Relaxed structures: P4/mmm NbIr(100) on I4/mmm Bi2O2Te(103)

6 cells of NbIr(100) on 2 of Bi2O2Te(103), with [001] along [010]; the film is strained by +3.2% and +1.8% in the plane and −2.1% along its normal. The learned potential PET-MAD placed the film on the substrate, for up to three pairs of terminations. DFT then relaxed up to 6 Å on each side of the interface, with the rest of the substrate held and the rest of the film rigid, and the same atoms of each slab alone.

The interface (32 Bi, 30 Ir, 30 Nb, 32 O and 16 Te atoms), relaxed in r2SCAN+rVV10:
140
Lattice="3.9797 0 0 0 17.4279 0 0 0 50.4" pbc="T T F"
O 1.978 6.606 7.125
O 3.967 15.32 7.125
Bi 1.98 4.42 7.642
Bi 3.97 13.134 7.642
Te 3.973 1.726 7.745
Te 1.983 10.44 7.745
Bi 3.947 7.449 7.899
Bi 1.957 16.163 7.899
O 3.97 5.284 8.428
O 1.98 13.998 8.428
O 1.986 4.036 9.841
O 3.976 12.75 9.841
Bi 1.992 1.733 10.286
Bi 0.002 10.447 10.286
Te 1.998 7.667 10.527
Te 0.008 16.381 10.527
Bi 3.977 4.835 10.78
Bi 1.987 13.549 10.78
O 0.002 2.665 11.289
O 1.991 11.379 11.289
O 1.99 1.242 12.709
O 0 9.956 12.709
Bi 0 7.698 13.317
Bi 1.99 16.412 13.317
Te 1.99 4.917 13.434
Te 0 13.631 13.434
Bi 0 2.137 13.551
Bi 1.99 10.851 13.551
O 1.99 8.593 14.159
O 0 17.307 14.159
O 0 7.23 15.608
O 1.99 15.944 15.608
Bi 0 4.971 16.216
Bi 1.99 13.685 16.216
Te 1.99 2.191 16.333
Te 0 10.905 16.333
Bi 1.99 8.125 16.45
Bi 0 16.839 16.45
O 1.99 5.867 17.058
O 0 14.581 17.058
O 0 4.503 18.507
O 1.99 13.217 18.507
Bi 0 2.245 19.115
Bi 1.99 10.959 19.115
Te 0 8.179 19.232
Te 1.99 16.893 19.232
Bi 1.99 5.399 19.349
Bi 0 14.113 19.349
O 1.99 3.14 19.957
O 0 11.854 19.957
O 0 1.777 21.407
O 1.99 10.491 21.407
Bi 1.99 8.233 22.014
Bi 0 16.947 22.014
Te 0 5.453 22.131
Te 1.99 14.167 22.131
Bi 1.99 2.672 22.248
Bi 0 11.386 22.248
O 1.99 0.414 22.856
O 0 9.128 22.856
O 1.991 7.947 24.337
O 0 16.558 24.303
Te 0 2.713 24.958
Bi 0 14.202 25.049
Bi 1.99 5.66 25.091
Bi 0.001 8.688 25.138
Bi 1.99 17.307 25.057
Te 1.991 11.577 25.413
O 1.99 15.162 25.428
O 0 6.598 25.656
O 1.99 4.957 27.123
Bi 1.991 2.933 27.367
O 0 14.18 27.413
Bi 0 11.687 28.006
Bi 1.989 15.262 28.157
Te 1.992 9.085 28.318
O 1.991 12.29 29.222
Bi 0.002 6.215 29.28
Te 0.002 0.356 29.369
O 1.991 3.29 29.533
Nb 1.992 7.833 30.842
Nb 1.992 10.668 30.771
Nb 1.993 4.742 30.902
Nb 1.991 13.443 30.882
Nb 1.991 1.883 30.995
Nb 1.992 16.27 30.981
Ir 0.002 9.166 32.145
Ir 0.002 0.393 32.244
Ir 0.002 6.241 32.198
Ir 0.002 12.017 32.156
Ir 0.001 14.882 32.191
Ir 0.002 3.312 32.28
Nb 1.991 10.556 33.609
Nb 1.991 16.356 33.645
Nb 1.992 1.861 33.705
Nb 1.991 4.782 33.68
Nb 1.992 7.672 33.651
Nb 1.991 13.435 33.688
Ir 0.002 0.39 35.022
Ir 0.002 6.213 35.015
Ir 0.002 9.115 35
Ir 0.002 12.002 35.006
Ir 0.002 14.915 35.017
Ir 0.002 3.311 35.053
Nb 1.992 1.849 36.41
Nb 1.992 4.754 36.41
Nb 1.992 7.658 36.41
Nb 1.992 10.563 36.41
Nb 1.992 13.468 36.41
Nb 1.992 16.372 36.41
Ir 0.002 0.397 37.807
Ir 0.002 3.301 37.807
Ir 0.002 6.206 37.807
Ir 0.002 9.111 37.807
Ir 0.002 12.015 37.807
Ir 0.002 14.92 37.807
Nb 1.991 1.849 39.222
Nb 1.991 4.754 39.222
Nb 1.991 7.659 39.222
Nb 1.991 10.563 39.222
Nb 1.991 13.468 39.222
Nb 1.991 16.372 39.222
Ir 0.002 0.397 40.607
Ir 0.002 3.301 40.607
Ir 0.002 6.206 40.607
Ir 0.002 9.111 40.607
Ir 0.002 12.015 40.607
Ir 0.002 14.92 40.607
Nb 1.985 1.849 42.155
Nb 1.985 4.753 42.155
Nb 1.985 7.658 42.155
Nb 1.985 10.563 42.155
Nb 1.985 13.467 42.155
Nb 1.985 16.372 42.155
Ir 3.971 0.397 43.27
Ir 3.971 3.301 43.27
Ir 3.971 6.206 43.27
Ir 3.971 9.111 43.27
Ir 3.971 12.015 43.27
Ir 3.971 14.92 43.27

The strained slab of P4/mmm NbIr(100) alone (30 Ir and 30 Nb atoms), relaxed in r2SCAN+rVV10:
60
Lattice="3.9797 0 0 0 17.4279 0 0 0 25.6" pbc="T T F"
Nb 1.996 4.736 6.6
Nb 1.995 13.43 6.607
Nb 1.997 1.97 6.742
Nb 1.996 10.659 6.737
Nb 1.995 7.542 6.755
Nb 1.995 16.258 6.763
Ir 0.006 0.388 7.856
Ir 0.006 3.307 7.876
Ir 0.006 6.185 7.878
Ir 0.006 9.099 7.857
Ir 0.006 12.018 7.874
Ir 0.006 14.9 7.877
Nb 1.995 1.839 9.343
Nb 1.996 4.745 9.304
Nb 1.995 7.65 9.347
Nb 1.995 10.555 9.341
Nb 1.995 13.461 9.305
Nb 1.995 16.366 9.349
Ir 0.006 0.389 10.711
Ir 0.006 3.295 10.706
Ir 0.006 6.195 10.708
Ir 0.006 9.104 10.71
Ir 0.006 12.01 10.706
Ir 0.006 14.91 10.709
Nb 1.996 1.84 12.102
Nb 1.996 4.745 12.102
Nb 1.996 7.649 12.102
Nb 1.996 10.554 12.102
Nb 1.996 13.459 12.102
Nb 1.996 16.363 12.102
Ir 0.006 0.388 13.5
Ir 0.006 3.292 13.5
Ir 0.006 6.197 13.5
Ir 0.006 9.102 13.5
Ir 0.006 12.006 13.5
Ir 0.006 14.911 13.5
Nb 1.995 1.84 14.915
Nb 1.995 4.745 14.915
Nb 1.995 7.65 14.915
Nb 1.995 10.554 14.915
Nb 1.995 13.459 14.915
Nb 1.995 16.364 14.915
Ir 0.006 0.388 16.299
Ir 0.006 3.292 16.299
Ir 0.006 6.197 16.299
Ir 0.006 9.102 16.299
Ir 0.006 12.006 16.299
Ir 0.006 14.911 16.299
Nb 1.989 1.84 17.847
Nb 1.989 4.745 17.847
Nb 1.989 7.649 17.847
Nb 1.989 10.554 17.847
Nb 1.989 13.459 17.847
Nb 1.989 16.363 17.847
Ir 3.975 0.388 18.962
Ir 3.975 3.293 18.962
Ir 3.975 6.197 18.962
Ir 3.975 9.102 18.962
Ir 3.975 12.007 18.962
Ir 3.975 14.911 18.962

The interface (32 Bi, 30 Ir, 30 Nb, 32 O and 16 Te atoms), relaxed in r2SCAN+rVV10:
140
Lattice="3.9797 0 0 0 17.4279 0 0 0 50.4" pbc="T T F"
O 1.978 6.606 7.404
O 3.967 15.32 7.404
Bi 1.98 4.42 7.921
Bi 3.97 13.134 7.921
Te 3.973 1.726 8.024
Te 1.983 10.44 8.024
Bi 3.947 7.449 8.178
Bi 1.957 16.163 8.178
O 3.97 5.284 8.707
O 1.98 13.998 8.707
O 1.986 4.036 10.12
O 3.976 12.75 10.12
Bi 1.992 1.733 10.565
Bi 0.002 10.447 10.565
Te 1.998 7.667 10.806
Te 0.008 16.381 10.806
Bi 3.977 4.835 11.059
Bi 1.987 13.549 11.059
O 0.002 2.665 11.568
O 1.991 11.379 11.568
O 1.99 1.242 12.988
O 0 9.956 12.988
Bi 0 7.698 13.596
Bi 1.99 16.412 13.596
Te 1.99 4.917 13.713
Te 0 13.631 13.713
Bi 0 2.137 13.83
Bi 1.99 10.851 13.83
O 1.99 8.593 14.438
O 0 17.307 14.438
O 0 7.23 15.887
O 1.99 15.944 15.887
Bi 0 4.971 16.495
Bi 1.99 13.685 16.495
Te 1.99 2.191 16.612
Te 0 10.905 16.612
Bi 1.99 8.125 16.729
Bi 0 16.839 16.729
O 1.99 5.867 17.337
O 0 14.581 17.337
O 0 4.503 18.787
O 1.99 13.217 18.787
Bi 0 2.245 19.394
Bi 1.99 10.959 19.394
Te 0 8.179 19.511
Te 1.99 16.893 19.511
Bi 1.99 5.399 19.628
Bi 0 14.113 19.628
O 1.99 3.14 20.236
O 0 11.854 20.236
O 0 1.777 21.686
O 1.99 10.491 21.686
Bi 1.99 8.233 22.293
Bi 0 16.947 22.293
Te 0 5.453 22.411
Te 1.99 14.167 22.411
Bi 1.99 2.672 22.528
Bi 0 11.386 22.528
O 1.99 0.414 23.135
O 0 9.128 23.135
O 2.018 7.833 24.573
O 0.022 16.55 24.594
Bi 2.055 5.539 25.166
Te 0.026 2.666 25.31
Bi 0.019 8.753 25.317
Bi 0.049 14.342 25.252
Bi 2.001 0.115 25.365
Te 2.002 11.345 25.369
O 0.059 6.469 25.855
O 2.026 15.195 26.005
O 2.081 5.439 27.379
O 0.091 13.827 27.46
Bi 0.117 5.983 28.149
Bi 0.043 11.584 28.276
Bi 2.024 14.667 28.377
Te 0.144 17.324 28.488
O 0.146 3.947 28.741
Bi 2.304 2.464 28.85
O 1.986 12.523 28.994
Te 2.235 8.838 29.247
Ir 0.367 1.259 30.728
Ir 0.437 15.783 30.714
Ir 0.444 4.155 30.772
Ir 0.482 7.049 30.757
Ir 0.31 9.947 30.751
Ir 0.487 12.903 30.761
Nb 2.44 5.527 31.899
Nb 2.38 11.467 31.853
Nb 2.399 2.647 32.031
Nb 2.495 14.461 31.976
Nb 2.398 17.27 32.001
Nb 2.409 8.466 32.093
Ir 0.438 1.257 33.469
Ir 0.451 4.156 33.484
Ir 0.41 7.051 33.47
Ir 0.463 9.974 33.46
Ir 0.372 12.86 33.455
Ir 0.46 15.771 33.469
Nb 2.421 5.604 34.834
Nb 2.42 11.415 34.804
Nb 2.43 2.71 34.888
Nb 2.425 8.52 34.899
Nb 2.411 14.315 34.855
Nb 2.44 17.228 34.86
Ir 0.435 1.248 36.266
Ir 0.435 4.153 36.266
Ir 0.435 7.057 36.266
Ir 0.435 9.962 36.266
Ir 0.435 12.867 36.266
Ir 0.435 15.771 36.266
Nb 2.425 2.7 37.663
Nb 2.425 5.605 37.663
Nb 2.425 8.51 37.663
Nb 2.425 11.414 37.663
Nb 2.425 14.319 37.663
Nb 2.425 17.224 37.663
Ir 0.432 1.248 39.064
Ir 0.432 4.152 39.064
Ir 0.432 7.057 39.064
Ir 0.432 9.961 39.064
Ir 0.432 12.866 39.064
Ir 0.432 15.771 39.064
Nb 2.422 2.699 40.414
Nb 2.422 5.604 40.414
Nb 2.422 8.509 40.414
Nb 2.422 11.413 40.414
Nb 2.422 14.318 40.414
Nb 2.422 17.223 40.414
Ir 0.428 1.245 41.969
Ir 0.428 4.15 41.969
Ir 0.428 7.055 41.969
Ir 0.428 9.959 41.969
Ir 0.428 12.864 41.969
Ir 0.428 15.769 41.969
Nb 2.42 2.695 43.046
Nb 2.42 5.6 43.046
Nb 2.42 8.505 43.046
Nb 2.42 11.409 43.046
Nb 2.42 14.314 43.046
Nb 2.42 17.218 43.046

The strained slab of P4/mmm NbIr(100) alone (30 Ir and 30 Nb atoms), relaxed in r2SCAN+rVV10:
60
Lattice="3.9797 0 0 0 17.4279 0 0 0 25.6" pbc="T T F"
Ir 0.564 1.242 6.7
Ir 0.565 4.146 6.7
Ir 0.564 7.051 6.699
Ir 0.564 9.957 6.7
Ir 0.565 12.862 6.699
Ir 0.564 15.765 6.699
Nb 2.554 2.698 7.797
Nb 2.553 5.602 7.797
Nb 2.554 8.506 7.797
Nb 2.554 11.411 7.796
Nb 2.554 14.316 7.796
Nb 2.553 17.22 7.796
Ir 0.563 1.242 9.35
Ir 0.563 4.146 9.35
Ir 0.564 7.051 9.35
Ir 0.564 9.956 9.35
Ir 0.564 12.861 9.35
Ir 0.565 15.765 9.35
Nb 2.553 2.694 10.717
Nb 2.553 5.598 10.717
Nb 2.554 8.503 10.717
Nb 2.554 11.408 10.717
Nb 2.554 14.313 10.716
Nb 2.554 17.217 10.716
Ir 0.564 1.241 12.141
Ir 0.564 4.145 12.141
Ir 0.564 7.05 12.141
Ir 0.564 9.955 12.141
Ir 0.564 12.859 12.141
Ir 0.564 15.764 12.141
Nb 2.554 2.693 13.538
Nb 2.554 5.598 13.538
Nb 2.554 8.502 13.538
Nb 2.554 11.407 13.538
Nb 2.554 14.312 13.538
Nb 2.554 17.216 13.538
Ir 0.561 1.24 14.939
Ir 0.561 4.145 14.939
Ir 0.561 7.05 14.939
Ir 0.561 9.954 14.939
Ir 0.561 12.859 14.939
Ir 0.561 15.764 14.939
Nb 2.551 2.692 16.288
Nb 2.551 5.597 16.288
Nb 2.551 8.501 16.288
Nb 2.551 11.406 16.288
Nb 2.551 14.311 16.288
Nb 2.551 17.215 16.288
Ir 0.558 1.238 17.844
Ir 0.558 4.143 17.844
Ir 0.558 7.047 17.844
Ir 0.558 9.952 17.844
Ir 0.558 12.857 17.844
Ir 0.558 15.761 17.844
Nb 2.549 2.688 18.921
Nb 2.549 5.593 18.921
Nb 2.549 8.497 18.921
Nb 2.549 11.402 18.921
Nb 2.549 14.307 18.921
Nb 2.549 17.211 18.921
